Relaxed structures from a DFT study of interstitial H in amorphous In-Ga-Zn oxide (In:Ga:Zn = 10:1:1)

They can include metastable forms and reference structures, such as a clean host or a free molecule. Learned potentials proposed many of the starting structures, and made any amorphous part.

A periodic cell (Ga6HIn60O105Zn6, charge -1), relaxed in r2SCAN:
178
Lattice="13.3499 0 0 0 13.3499 0 0 0 13.3499" pbc="T T T"
O 3.628 3.505 0.13
O 7.301 3.585 0.095
O 11.564 10.957 0.252
In 10.375 12.792 0.275
Zn 0.608 0.465 0.582
In 7.589 1.457 0.644
O 9.578 5.462 0.601
O 0.409 4.053 0.732
O 6.203 9.797 0.695
In 4.022 1.468 0.928
In 12.211 2.634 1.036
In 2.265 5.03 0.961
O 0.742 9.129 0.98
O 3.975 12.579 1.072
O 1.401 12.145 1.155
In 12.752 7.43 1.372
Zn 13.283 10.918 1.384
O 5.671 5.418 1.458
O 8.812 7.781 1.49
In 10.388 9.5 1.469
O 4.226 7.958 1.72
In 5.678 11.63 1.749
O 8.724 10.47 1.856
O 7.185 13.116 1.871
O 5.435 2.395 2.238
O 1.238 6.694 2.208
In 2.357 8.606 2.218
O 13.247 1.268 2.295
Ga 9.574 6.204 2.281
O 10.165 13.159 2.272
In 6.944 4.135 2.365
In 7.256 8.978 2.403
O 11.051 3.236 2.601
O 11.456 6.17 2.577
O 2.867 1.534 2.698
O 7.989 2.295 2.654
O 3.204 4.945 2.887
O 11.841 8.885 2.855
In 2.795 12.484 2.97
In 4.818 6.444 3.095
O 12.654 11.727 3.079
In 8.625 12.039 3.196
O 8.606 5.091 3.423
O 2.872 10.327 3.352
In 11.814 0.242 3.504
O 6.653 10.709 3.453
In 6.398 0.986 3.55
O 6.577 7.446 3.62
O 4.89 12.749 3.574
In 4.054 3.151 3.684
O 0.719 3.896 3.747
In 12.154 4.541 3.836
H 9.643 7.508 3.762
In 9.548 2.76 3.939
In 1.23 1.887 3.978
O 5.623 4.626 4.141
In 1.681 5.819 4.135
O 3.075 7.641 4.154
Zn 11.421 7.37 4.258
In 11.804 10.427 4.398
O 9.83 10.962 4.583
O 10.32 0.976 4.806
O 7.62 13.064 4.8
O 2.057 13.262 4.797
O 12.975 6.22 4.943
In 8.095 6.762 4.931
Ga 3.319 9.321 4.884
O 5.395 1.998 5.096
O 12.99 1.135 5.174
In 5.885 11.722 5.192
O 2.788 2.6 5.367
O 10.994 3.706 5.394
O 8.239 2.926 5.602
O 11.826 8.674 5.748
O 7.969 8.686 5.755
O 4.776 9.983 5.818
In 6.339 3.699 5.904
O 9.992 6.36 5.936
Zn 3.901 1.008 6.007
O 12.866 11.229 6.008
O 2.123 5.457 6.12
O 2.195 9.85 6.242
In 8.991 0.524 6.32
In 0.664 12.898 6.307
In 9.052 10.42 6.415
O 7.336 5.509 6.507
O 4.558 12.661 6.529
In 11.889 2.166 6.7
In 9.418 4.331 6.701
In 0.249 9.427 6.771
In 0.207 5.76 6.951
Ga 10.724 7.681 6.969
In 6.311 8.926 6.95
O 7.04 10.957 6.984
In 2.887 3.78 7.095
O 4.709 7.587 7.132
In 3.523 11.069 7.403
O 9.916 12.122 7.357
O 13.194 3.707 7.457
O 4.963 4.23 7.465
O 9.967 2.126 7.569
O 7.518 0.488 7.732
O 1.016 7.646 7.688
O 12.735 0.463 7.81
O 9.955 9.103 7.803
O 3.788 1.87 7.944
In 5.853 6.068 8.022
O 11.909 6.75 8.057
O 1.884 12.341 8.063
In 2.988 7.782 8.469
O 9.488 5.005 8.61
O 7.217 8.148 8.745
O 12.969 9.993 8.663
In 6.725 12.207 8.698
O 2.176 4.717 8.814
In 11.347 11.978 8.84
O 7.216 3.076 8.894
O 2.916 9.808 9.118
O 4.697 11.878 9.135
In 3.232 0.214 9.219
In 8.613 1.514 9.227
In 5.196 2.897 9.238
In 0.47 3.68 9.489
Ga 0.047 0.743 9.553
In 13.118 7.957 9.564
O 4.387 6.768 9.67
In 9.044 9.206 9.664
Ga 8.226 4.422 9.833
O 6.757 5.492 9.82
In 10.784 5.982 9.84
O 1.682 1.558 9.86
In 1.083 10.969 9.875
O 7.754 10.885 10.01
O 10.184 0.256 10.078
O 12.441 2.21 10.107
O 12.94 12.442 10.179
O 12.641 5.299 10.291
O 1.666 7.316 10.312
O 7.256 0.232 10.418
O 11.062 8.001 10.389
O 10.467 10.739 10.37
O 4.473 1.234 10.593
In 6.436 7.423 10.577
O 9.18 2.99 10.735
In 2.945 5.584 10.703
In 4.127 10.565 10.846
Zn 8.995 12.259 10.825
O 4.402 3.951 10.928
O 2.543 12.007 11.03
O 0.213 9.48 11.238
O 9.22 5.613 11.259
O 5.598 9.174 11.325
O 1.489 4.066 11.383
Ga 5.785 0.222 11.515
In 10.961 1.71 11.452
In 2.848 2.478 11.62
O 8.278 8.566 11.573
In 11.571 9.698 11.806
O 5.492 11.829 11.99
In 7.162 10.452 12.179
In 13.052 4.856 12.287
In 1.546 8.16 12.323
O 6.002 6.602 12.428
O 3.166 9.45 12.512
O 11.385 3.525 12.623
In 9.254 3.88 12.692
O 8.744 11.835 12.671
O 2.971 6.39 12.776
In 9.214 7.156 12.77
In 5.417 4.622 12.884
O 0.012 6.799 12.851
O 2.302 0.999 12.992
O 5.766 1.227 13.03
Zn 2.671 12.259 12.963
O 12.119 0.766 13.125
O 9.466 1.447 13.1
In 4.768 8.171 13.119
O 11.03 8.24 13.287

A periodic cell (Ga6HIn60O105Zn6, charge -1), relaxed in HSE06:
178
Lattice="13.3499 0 0 0 13.3499 0 0 0 13.3499" pbc="T T T"
O 3.635 3.494 0.124
O 7.311 3.587 0.083
O 11.562 10.963 0.24
In 10.367 12.788 0.288
Zn 0.609 0.476 0.606
O 9.591 5.489 0.561
In 7.595 1.474 0.659
O 0.407 4.03 0.728
O 6.209 9.819 0.7
In 4.028 1.466 0.94
In 2.255 5.006 0.959
O 0.749 9.111 1.002
In 12.194 2.636 1.055
O 3.982 12.573 1.088
O 1.399 12.148 1.16
O 5.681 5.409 1.446
In 12.757 7.427 1.396
Zn 13.285 10.915 1.385
O 8.82 7.799 1.451
In 10.403 9.507 1.453
O 4.187 7.927 1.679
In 5.698 11.654 1.76
O 8.764 10.464 1.926
O 7.201 13.13 1.888
O 5.441 2.391 2.248
Ga 9.563 6.219 2.244
O 1.226 6.683 2.234
In 2.349 8.583 2.238
O 13.229 1.278 2.308
O 10.165 13.163 2.274
In 6.94 4.14 2.371
In 7.278 8.999 2.39
O 11.038 3.245 2.616
O 11.439 6.173 2.587
O 2.871 1.566 2.698
O 7.986 2.316 2.668
O 3.199 4.934 2.871
O 11.829 8.884 2.854
In 2.804 12.456 2.97
In 4.818 6.448 3.06
O 12.595 11.713 3.067
In 8.643 12.054 3.221
O 8.575 5.145 3.387
O 2.882 10.302 3.355
O 6.653 10.722 3.444
In 11.813 0.235 3.509
In 6.403 0.988 3.554
O 6.565 7.473 3.577
O 4.896 12.758 3.577
In 4.051 3.145 3.68
O 0.708 3.872 3.769
In 12.152 4.534 3.842
H 9.605 7.559 3.75
In 1.232 1.865 3.988
In 9.552 2.737 3.957
O 5.6 4.641 4.117
In 1.683 5.787 4.13
O 3.098 7.626 4.148
Zn 11.419 7.368 4.26
In 11.794 10.42 4.408
O 9.84 10.992 4.632
O 1.947 13.225 4.709
O 10.289 0.949 4.786
O 7.618 13.069 4.809
O 12.976 6.199 4.942
In 8.085 6.815 4.894
Ga 3.343 9.304 4.887
O 5.443 2.04 5.092
O 12.964 1.145 5.186
In 5.892 11.718 5.184
O 2.817 2.571 5.384
O 10.995 3.706 5.4
O 8.259 3.037 5.598
O 7.94 8.707 5.757
O 11.849 8.672 5.753
O 4.789 9.989 5.82
In 6.353 3.765 5.868
O 9.991 6.405 5.921
O 12.917 11.197 5.977
Zn 4.018 1.065 6.077
O 2.112 5.415 6.105
In 9.028 0.462 6.344
O 2.226 9.823 6.25
In 0.647 12.896 6.298
In 9.043 10.405 6.429
O 7.311 5.582 6.479
O 4.545 12.654 6.491
In 11.886 2.177 6.719
In 9.429 4.421 6.654
In 0.283 9.41 6.762
In 0.213 5.748 6.94
Ga 10.751 7.695 6.976
In 6.308 8.943 6.97
O 7.044 10.969 6.993
In 2.909 3.776 7.093
O 4.708 7.614 7.156
In 3.519 11.083 7.39
O 9.933 12.093 7.371
O 13.151 3.727 7.485
O 4.981 4.226 7.453
O 9.974 2.04 7.559
O 7.547 0.469 7.748
O 1.04 7.614 7.668
O 12.753 0.478 7.81
O 9.929 9.082 7.808
O 3.822 1.871 7.974
In 5.824 6.075 8.005
O 1.9 12.359 8.043
O 11.922 6.745 8.054
In 2.985 7.798 8.479
O 9.519 4.969 8.591
O 13.044 9.933 8.66
In 6.727 12.209 8.707
O 2.178 4.652 8.819
O 7.198 8.212 8.768
In 11.287 12.056 8.904
O 7.204 3.07 8.961
O 2.934 9.816 9.112
O 4.698 11.889 9.117
In 3.241 0.208 9.231
In 8.616 1.526 9.226
In 5.192 2.906 9.257
Ga 0.071 0.73 9.548
In 0.45 3.672 9.497
In 13.123 7.959 9.552
O 4.359 6.745 9.655
In 9.025 9.228 9.665
Ga 8.237 4.434 9.816
O 6.792 5.54 9.763
In 10.793 5.98 9.822
O 1.7 1.531 9.871
In 1.088 10.95 9.877
O 7.754 10.903 10.019
O 10.171 0.261 10.112
O 12.462 2.177 10.138
O 12.947 12.424 10.148
O 12.608 5.248 10.316
O 1.641 7.295 10.305
O 7.257 0.239 10.426
O 11.086 7.984 10.386
O 10.468 10.729 10.369
O 4.472 1.235 10.609
In 6.418 7.429 10.566
O 9.204 2.999 10.731
In 2.927 5.567 10.696
In 4.127 10.563 10.836
O 4.398 3.95 10.93
Zn 8.948 12.291 10.867
O 2.541 11.986 11.028
O 9.224 5.622 11.231
O 5.6 9.181 11.327
O 0.217 9.478 11.251
O 1.478 4.044 11.379
Ga 5.786 0.228 11.524
In 10.965 1.72 11.474
In 2.844 2.474 11.624
O 8.27 8.555 11.559
In 11.582 9.707 11.793
O 5.49 11.827 11.965
In 7.151 10.448 12.175
In 13.05 4.845 12.299
In 1.527 8.125 12.321
O 5.913 6.593 12.384
O 3.155 9.401 12.462
O 11.369 3.522 12.65
In 9.247 3.907 12.668
In 9.259 7.179 12.737
O 8.751 11.786 12.694
O 2.901 6.343 12.764
In 5.405 4.617 12.889
O 13.337 6.781 12.881
O 2.314 1.003 13.002
Zn 2.67 12.279 12.966
O 12.107 0.777 13.145
O 5.777 1.201 13.056
O 9.445 1.4 13.083
In 4.76 8.188 13.107
O 11.035 8.267 13.268

A periodic cell (Ga6HIn60O105Zn6, charge +1), relaxed in r2SCAN:
178
Lattice="13.3499 0 0 0 13.3499 0 0 0 13.3499" pbc="T T T"
O 7.285 3.645 0.13
O 11.049 8.353 0.103
O 3.536 3.485 0.218
O 11.574 11.013 0.332
In 10.388 12.858 0.277
O 9.4 5.858 0.399
In 7.601 1.515 0.615
Zn 0.532 0.502 0.688
O 0.333 4.059 0.68
O 6.231 9.789 0.665
In 12.094 2.7 1.004
O 0.755 9.127 0.977
In 3.941 1.522 1.068
In 2.206 4.982 1.053
O 3.936 12.583 1.058
O 1.318 12.132 1.165
O 5.724 5.554 1.396
In 12.783 7.454 1.351
Zn 13.254 10.894 1.479
O 4.186 7.925 1.641
In 10.421 9.525 1.709
O 8.708 10.503 1.676
In 5.63 11.652 1.68
O 7.154 13.143 1.824
Ga 9.653 6.159 2.163
O 1.235 6.66 2.209
In 2.361 8.59 2.201
O 13.137 1.375 2.302
In 6.896 4.182 2.349
O 10.189 13.138 2.29
O 5.3 2.479 2.407
In 7.264 9.064 2.392
O 10.943 3.408 2.545
O 11.474 6.246 2.594
O 9.105 7.884 2.643
O 2.713 1.254 2.721
O 7.933 2.323 2.661
In 2.673 12.43 2.91
O 3.25 4.922 2.975
O 11.982 8.982 2.966
In 4.806 6.467 3.063
In 8.601 12.04 3.115
O 2.897 10.323 3.302
O 12.792 11.807 3.258
O 8.664 5.141 3.353
O 6.669 10.818 3.385
In 11.806 0.301 3.525
In 6.38 0.972 3.486
O 6.4 7.659 3.598
O 0.709 3.946 3.678
O 4.811 12.78 3.66
In 12.145 4.574 3.828
In 9.477 2.85 3.921
In 1.232 1.967 3.951
In 4.307 3.387 4.093
O 5.845 4.791 4.112
O 3.043 7.667 4.149
In 1.724 5.825 4.175
Zn 11.665 7.439 4.257
O 9.881 11.03 4.536
In 8.064 6.995 4.635
In 11.886 10.545 4.555
O 10.306 1.113 4.786
Ga 3.334 9.35 4.849
O 7.665 13.068 4.777
O 2.036 13.127 4.872
O 13.043 6.197 4.971
O 5.406 1.792 5.129
H 7.237 3.896 5.13
O 12.991 1.228 5.152
In 5.908 11.715 5.19
Zn 3.766 0.601 5.402
O 2.828 2.504 5.393
O 10.829 3.843 5.361
O 10.11 6.759 5.538
O 7.904 3.294 5.555
O 7.923 8.863 5.587
O 12.012 8.77 5.753
O 4.776 9.99 5.816
O 2.173 5.33 6.133
O 2.186 9.949 6.168
In 9.097 0.336 6.289
In 8.991 10.463 6.337
In 9.286 4.811 6.425
O 7.563 5.995 6.406
O 12.713 11.315 6.409
In 0.628 12.993 6.371
O 4.632 12.69 6.601
In 11.766 2.248 6.664
In 0.371 9.386 6.835
In 6.206 2.328 6.929
O 5.059 4.132 6.857
Ga 10.795 7.844 6.88
In 6.332 8.911 6.908
In 0.283 5.718 6.972
O 7.019 11.019 6.998
In 3.059 3.687 7.146
O 4.759 7.563 7.126
O 9.838 1.96 7.443
In 3.528 11.093 7.409
O 9.872 12.064 7.401
O 13.019 3.773 7.483
O 7.406 0.619 7.578
In 5.845 5.84 7.608
O 12.708 0.621 7.749
O 1.07 7.573 7.709
O 10.01 9.229 7.764
O 11.872 6.824 7.976
O 1.904 12.36 8.068
O 4.293 1.917 8.194
O 9.606 4.792 8.427
In 3.03 7.747 8.469
In 11.578 11.508 8.48
O 7.137 3.102 8.734
O 13.016 9.82 8.723
In 6.601 12.33 8.651
O 2.224 4.585 8.804
O 7.226 8.419 8.766
O 2.935 9.786 9.083
In 3.222 0.274 9.186
In 8.631 1.57 9.176
O 4.644 11.915 9.199
In 0.482 3.587 9.434
O 6.829 5.604 9.444
Ga 13.257 0.717 9.518
In 10.851 5.88 9.618
O 4.347 6.625 9.589
In 8.911 9.396 9.583
O 1.59 1.547 9.732
Ga 8.236 4.5 9.653
In 13.143 7.824 9.688
In 5.441 2.543 9.88
In 1.119 10.92 9.925
O 7.786 11.199 9.988
O 12.89 12.337 9.97
O 10.08 0.441 10.144
O 6.718 0.719 10.235
O 12.404 2.216 10.178
O 12.732 5.353 10.184
O 1.719 7.282 10.333
In 6.233 7.394 10.339
O 10.565 10.677 10.274
O 11.098 7.826 10.583
O 8.945 3.076 10.716
In 2.944 5.509 10.701
Zn 9.308 12.199 10.749
O 4.143 1.098 10.913
In 4.152 10.555 10.877
O 9.242 5.643 11.02
O 4.46 3.909 11.082
O 2.523 11.935 11.094
O 1.448 4.031 11.341
O 5.708 9.213 11.259
O 0.233 9.449 11.285
In 10.871 1.827 11.496
O 8.476 8.822 11.588
Ga 5.633 0.195 11.676
In 2.693 2.447 11.75
In 11.627 9.799 11.887
O 5.542 11.801 12.09
In 13.046 4.887 12.224
O 5.918 6.588 12.225
In 7.261 10.517 12.186
In 9.67 7.299 12.253
In 1.606 8.095 12.347
O 3.238 9.36 12.464
O 11.258 3.695 12.594
In 9.138 4.088 12.624
O 8.783 12.002 12.58
O 2.902 6.253 12.783
O 13.291 6.836 12.793
In 5.309 4.687 12.933
Zn 2.579 12.312 12.98
O 12.078 0.846 13.118
O 2.185 0.996 13.108
O 5.716 1.292 13.129
In 4.89 8.191 13.095
O 9.486 1.564 13.169

A periodic cell (Ga6HIn60O105Zn6, charge +1), relaxed in HSE06:
178
Lattice="13.3499 0 0 0 13.3499 0 0 0 13.3499" pbc="T T T"
O 7.311 3.652 0.128
O 11.048 8.378 0.089
O 3.531 3.474 0.213
O 11.584 11.021 0.345
In 10.369 12.847 0.3
O 9.415 5.892 0.372
In 7.596 1.54 0.629
Zn 0.541 0.507 0.71
O 0.327 4.042 0.671
O 6.243 9.81 0.666
In 12.089 2.698 1.017
In 2.194 4.968 1.048
O 0.763 9.111 0.996
In 3.942 1.522 1.076
O 3.954 12.572 1.078
O 1.322 12.134 1.19
O 5.718 5.521 1.385
In 12.791 7.454 1.358
Zn 13.261 10.89 1.504
O 4.169 7.906 1.61
In 10.427 9.528 1.7
O 8.728 10.514 1.737
In 5.658 11.675 1.685
O 7.169 13.159 1.847
Ga 9.654 6.179 2.14
O 1.232 6.653 2.218
In 2.366 8.575 2.209
O 13.131 1.382 2.313
O 10.199 13.124 2.308
O 5.3 2.465 2.416
In 6.904 4.192 2.356
In 7.272 9.092 2.392
O 10.949 3.401 2.559
O 11.475 6.251 2.586
O 9.107 7.898 2.632
O 2.698 1.242 2.71
O 7.93 2.342 2.675
In 2.685 12.428 2.916
O 3.245 4.923 2.962
In 4.81 6.465 3.03
O 11.967 8.992 2.973
In 8.613 12.054 3.148
O 8.659 5.17 3.326
O 2.893 10.317 3.299
O 12.769 11.804 3.287
O 6.655 10.831 3.386
In 11.812 0.305 3.53
In 6.391 0.977 3.501
O 6.416 7.653 3.544
O 0.699 3.94 3.687
O 4.815 12.801 3.684
In 12.144 4.579 3.822
In 9.488 2.833 3.925
In 1.236 1.968 3.95
In 4.317 3.392 4.079
O 5.826 4.805 4.09
O 3.052 7.67 4.142
In 1.726 5.812 4.165
Zn 11.673 7.444 4.258
In 8.07 7.024 4.609
In 11.869 10.55 4.577
O 9.873 11.021 4.569
O 10.295 1.099 4.783
Ga 3.336 9.356 4.845
O 7.67 13.066 4.795
O 2.031 13.136 4.871
O 13.044 6.19 4.966
O 12.988 1.236 5.139
O 5.429 1.812 5.134
H 7.274 3.893 5.137
In 5.906 11.715 5.195
Zn 3.78 0.599 5.376
O 2.848 2.522 5.374
O 10.833 3.847 5.352
O 10.116 6.787 5.545
O 7.94 3.3 5.555
O 7.897 8.86 5.607
O 12.034 8.78 5.766
O 4.776 9.987 5.822
O 2.16 5.319 6.119
O 2.195 9.962 6.163
In 9.117 0.329 6.309
O 7.576 5.989 6.346
In 8.971 10.456 6.348
In 9.306 4.839 6.397
O 12.729 11.317 6.423
In 0.633 13 6.369
O 4.631 12.683 6.59
In 11.785 2.265 6.664
In 0.398 9.383 6.829
In 6.202 2.319 6.941
O 5.063 4.129 6.864
Ga 10.817 7.855 6.889
In 6.319 8.927 6.929
In 0.29 5.723 6.963
O 7.014 11.027 7.006
In 3.065 3.701 7.129
O 4.777 7.558 7.184
In 3.524 11.107 7.407
O 9.894 12.043 7.392
O 9.875 1.93 7.458
O 12.99 3.81 7.5
In 5.883 5.837 7.54
O 7.424 0.625 7.593
O 12.8 0.71 7.727
O 1.092 7.571 7.684
O 10 9.227 7.769
O 11.886 6.833 7.989
O 1.925 12.378 8.062
O 4.31 1.915 8.198
O 9.58 4.836 8.401
In 3.016 7.755 8.494
In 11.572 11.425 8.468
O 7.126 3.105 8.733
O 13.04 9.8 8.713
In 6.599 12.345 8.656
O 2.217 4.531 8.803
O 7.204 8.434 8.779
O 2.932 9.794 9.078
In 3.23 0.29 9.175
In 8.636 1.597 9.181
O 4.642 11.925 9.192
In 0.464 3.561 9.437
O 6.804 5.628 9.398
Ga 13.267 0.704 9.509
Ga 8.216 4.528 9.628
In 10.854 5.862 9.609
In 8.882 9.406 9.58
O 4.281 6.659 9.656
In 13.117 7.845 9.685
O 1.597 1.526 9.757
In 5.436 2.545 9.882
In 1.122 10.915 9.934
O 12.889 12.314 9.899
O 7.791 11.214 9.97
O 10.039 0.467 10.182
O 6.703 0.738 10.236
O 12.412 2.177 10.21
O 12.685 5.269 10.21
O 1.651 7.254 10.327
In 6.181 7.389 10.322
O 10.573 10.649 10.268
O 11.121 7.791 10.579
O 8.926 3.117 10.702
In 2.909 5.485 10.7
Zn 9.322 12.189 10.75
O 4.137 1.103 10.912
In 4.153 10.558 10.873
O 9.227 5.671 10.996
O 4.469 3.909 11.084
O 2.518 11.898 11.117
O 1.437 4.005 11.337
O 5.711 9.222 11.255
O 0.219 9.457 11.289
In 10.873 1.813 11.528
O 8.485 8.828 11.573
Ga 5.628 0.205 11.675
In 2.684 2.433 11.754
In 11.63 9.826 11.905
O 5.552 11.806 12.062
In 13.037 4.871 12.231
O 5.885 6.598 12.218
In 9.69 7.32 12.225
In 7.261 10.514 12.169
In 1.59 8.064 12.335
O 3.232 9.308 12.417
O 11.224 3.677 12.619
In 9.126 4.139 12.588
O 8.841 11.897 12.578
O 2.844 6.214 12.771
O 13.278 6.815 12.814
In 5.292 4.693 12.924
Zn 2.58 12.313 13
O 12.066 0.852 13.149
O 2.197 0.991 13.117
O 5.721 1.271 13.147
O 9.453 1.465 13.148
In 4.898 8.217 13.087

A periodic cell (Ga6HIn60O105Zn6, charge +1), relaxed in r2SCAN:
178
Lattice="13.3499 0 0 0 13.3499 0 0 0 13.3499" pbc="T T T"
O 7.324 3.634 0.123
O 11.023 8.419 0.086
O 3.578 3.492 0.186
In 10.376 12.813 0.274
O 9.421 5.858 0.43
O 11.629 11.037 0.357
Zn 0.543 0.467 0.624
In 7.578 1.496 0.625
O 0.344 4.058 0.701
O 6.225 9.769 0.72
In 3.999 1.47 0.974
In 12.147 2.656 1.004
In 2.214 4.997 1.007
O 0.766 9.13 0.99
O 3.968 12.58 1.084
O 1.374 12.165 1.239
In 12.764 7.466 1.384
O 5.68 5.418 1.466
Zn 13.303 10.901 1.505
O 4.194 7.921 1.721
O 8.674 10.475 1.659
In 5.668 11.624 1.746
In 10.403 9.523 1.755
O 7.18 13.112 1.835
Ga 9.629 6.154 2.2
O 1.223 6.664 2.218
In 2.348 8.581 2.24
O 13.191 1.315 2.302
O 5.426 2.389 2.276
O 10.215 13.086 2.297
In 6.923 4.122 2.39
O 10.989 3.397 2.517
In 7.276 8.976 2.473
O 7.994 2.284 2.626
O 11.462 6.222 2.611
O 9.128 7.888 2.622
O 2.873 1.498 2.766
O 3.21 4.915 2.921
O 11.989 8.93 2.966
In 2.785 12.469 2.987
In 4.793 6.418 3.082
In 8.609 11.996 3.117
O 2.913 10.326 3.315
O 12.832 11.73 3.296
O 8.633 5.108 3.366
In 11.854 0.21 3.511
O 6.692 10.727 3.457
In 6.434 0.981 3.554
O 4.899 12.753 3.609
In 4.061 3.135 3.747
O 0.72 3.902 3.711
O 6.474 7.47 3.664
In 12.167 4.573 3.83
In 9.583 2.735 3.865
In 1.222 1.909 3.966
O 5.652 4.598 4.16
In 1.708 5.805 4.169
O 3.029 7.654 4.187
Zn 11.618 7.397 4.283
O 9.845 10.806 4.434
In 11.875 10.48 4.572
O 10.405 1.014 4.806
In 8.087 6.766 4.818
O 7.681 13.03 4.767
Ga 3.304 9.352 4.866
O 2.161 13.191 4.896
O 13.063 6.188 4.993
O 13.045 1.112 5.144
O 5.386 1.953 5.119
In 5.908 11.727 5.196
O 2.767 2.505 5.426
O 10.979 3.746 5.366
O 8.225 2.81 5.489
O 10.113 6.682 5.537
O 7.935 8.663 5.713
Zn 3.849 0.844 5.838
O 11.999 8.72 5.783
O 4.746 10.005 5.819
In 6.374 3.627 5.916
O 2.225 5.333 6.121
O 2.165 9.989 6.171
In 9.06 0.481 6.275
In 8.991 10.406 6.296
In 0.685 12.906 6.332
H 4.341 5.282 6.422
O 7.446 5.455 6.45
O 12.747 11.264 6.383
In 11.911 2.18 6.642
O 4.68 12.678 6.639
In 9.358 4.158 6.656
In 0.37 9.342 6.835
Ga 10.773 7.743 6.885
In 6.271 8.925 6.888
O 4.763 4.619 7.012
In 0.332 5.72 6.999
O 7.025 10.943 6.977
O 4.745 7.531 7.128
In 2.8 3.593 7.209
O 9.96 12.042 7.223
O 13.238 3.683 7.448
In 3.53 11.093 7.429
O 9.962 2.168 7.522
O 7.603 0.458 7.684
O 12.743 0.545 7.734
O 1.115 7.574 7.726
O 9.984 9.154 7.749
In 6.008 6.107 8.037
O 11.921 6.793 7.994
O 3.925 1.963 8.115
O 1.889 12.329 8.076
In 11.564 11.496 8.432
O 9.465 5.06 8.452
In 3.054 7.753 8.538
O 7.142 3.227 8.569
In 6.594 12.306 8.616
O 7.177 8.162 8.72
O 13.017 9.815 8.719
O 2.142 4.704 8.833
O 2.93 9.797 9.112
In 3.111 0.255 9.25
In 8.556 1.576 9.16
O 4.631 11.921 9.205
Ga 13.184 0.706 9.527
In 0.467 3.583 9.506
In 8.9 9.305 9.54
In 5.391 2.545 9.553
In 10.861 5.895 9.65
Ga 8.227 4.457 9.706
O 4.434 6.718 9.688
In 13.144 7.843 9.697
O 1.501 1.538 9.815
O 6.795 5.532 9.845
In 1.094 10.923 9.929
O 7.753 11.087 9.952
O 12.841 12.317 9.978
O 10.026 0.412 10.113
O 6.67 0.777 10.139
O 12.312 2.221 10.124
O 12.717 5.325 10.225
O 10.54 10.62 10.227
O 1.72 7.302 10.361
In 6.427 7.449 10.623
O 11.089 7.836 10.576
O 8.953 3.041 10.716
In 2.982 5.528 10.719
Zn 9.28 12.144 10.666
O 4.149 1.136 10.828
In 4.138 10.588 10.888
O 4.467 3.878 10.988
O 9.315 5.606 11.087
O 2.495 11.965 11.102
O 5.666 9.245 11.332
O 0.214 9.466 11.296
O 1.46 4.049 11.387
In 10.822 1.784 11.483
O 8.305 8.607 11.48
Ga 5.633 0.241 11.581
In 2.745 2.47 11.724
In 11.616 9.869 11.895
O 5.562 11.847 12.04
In 7.241 10.499 12.205
In 13.028 4.887 12.261
In 9.71 7.294 12.276
O 5.879 6.607 12.412
In 1.573 8.121 12.372
O 3.194 9.426 12.508
O 8.895 11.792 12.513
O 11.257 3.636 12.619
In 9.168 4.1 12.645
O 2.874 6.313 12.793
O 13.249 6.845 12.82
In 5.371 4.622 12.912
Zn 2.603 12.277 13.016
O 12.095 0.828 13.113
O 2.227 0.995 13.094
O 5.738 1.296 13.054
O 9.45 1.407 13.127
In 4.816 8.237 13.161
